Relaxed structures: F-43m InAs(110) on F-43m ScNiSb(110)

1 cell of InAs(110) on 1 of ScNiSb(110), with [1-10] along [1-10]; the film is strained by −0.4% and −0.4% in the plane and +0.4% along its normal. The learned potential PET-MAD placed the film on the substrate, for up to three pairs of terminations. DFT then relaxed up to 6 Å on each side of the interface, with the rest of the substrate held and the rest of the film rigid, and the same atoms of each slab alone.

The interface (11 As, 11 In, 11 Ni, 11 Sb and 11 Sc atoms), relaxed in r2SCAN+rVV10:
55
Lattice="4.2891 0 0 0 6.0657 0 0 0 60.48" pbc="T T F"
Sb 0 3.015 7.46
Sc 0.001 6.031 7.662
Ni 2.144 4.454 7.762
Sb 2.144 0.01 9.742
Sc 2.147 3.027 9.712
Ni 0 1.508 9.757
Sc 0.002 0.001 11.877
Sb 4.288 3.034 11.875
Ni 2.144 4.547 11.877
Sb 2.145 0 14.003
Ni 0 1.516 14.003
Sc 2.145 3.033 14.003
Sc 0 0 16.148
Sb 0 3.033 16.148
Ni 2.145 4.549 16.148
Sb 2.145 0 18.292
Ni 0 1.516 18.292
Sc 2.145 3.033 18.292
Sc 0 0 20.437
Sb 0 3.033 20.437
Ni 2.145 4.549 20.437
Sb 2.145 0 22.581
Ni 0 1.516 22.581
Sc 2.145 3.033 22.581
Sb 0 3.034 24.721
Ni 2.144 4.551 24.719
Sc 0 6.064 24.716
Sb 2.144 0.01 26.846
Ni 0 1.51 26.864
Sc 2.144 3.038 26.868
Sb 0 3.091 28.972
Ni 2.144 4.596 28.963
Sc 0 6.058 28.981
As 2.144 5.916 30.972
In 4.288 1.589 31.41
In 2.143 4.606 33.263
As 4.288 3.082 33.492
As 2.143 6.047 35.501
In 4.287 1.496 35.592
As 4.287 3.049 37.7
In 2.143 4.573 37.7
As 2.142 0.016 39.861
In 4.287 1.54 39.861
As 4.287 3.049 42.021
In 2.143 4.573 42.021
As 2.142 0.016 44.181
In 4.287 1.54 44.182
As 4.287 3.049 46.342
In 2.143 4.573 46.342
In 0 1.519 48.466
As 2.145 6.051 48.524
As 0 3.058 50.624
In 2.146 4.582 50.744
In 4.287 1.1 52.333
As 2.142 5.874 53.067

The strained slab of F-43m InAs(110) alone (11 As and 11 In atoms), relaxed in r2SCAN+rVV10:
22
Lattice="4.2891 0 0 0 6.0657 0 0 0 35.84" pbc="T T F"
As 2.14 5.883 6.875
In 4.284 1.11 7.608
In 2.144 4.593 9.198
As 4.288 3.068 9.316
As 2.142 6.06 11.419
In 4.287 1.528 11.475
As 4.285 3.058 13.599
In 2.141 4.582 13.599
As 2.14 0.025 15.759
In 4.285 1.549 15.76
As 4.285 3.058 17.92
In 2.141 4.582 17.92
As 2.14 0.025 20.08
In 4.285 1.549 20.08
As 4.285 3.058 22.241
In 2.141 4.582 22.241
In 4.287 1.529 24.365
As 2.142 6.06 24.422
As 4.287 3.067 26.523
In 2.144 4.591 26.643
In 4.284 1.109 28.232
As 2.14 5.883 28.965
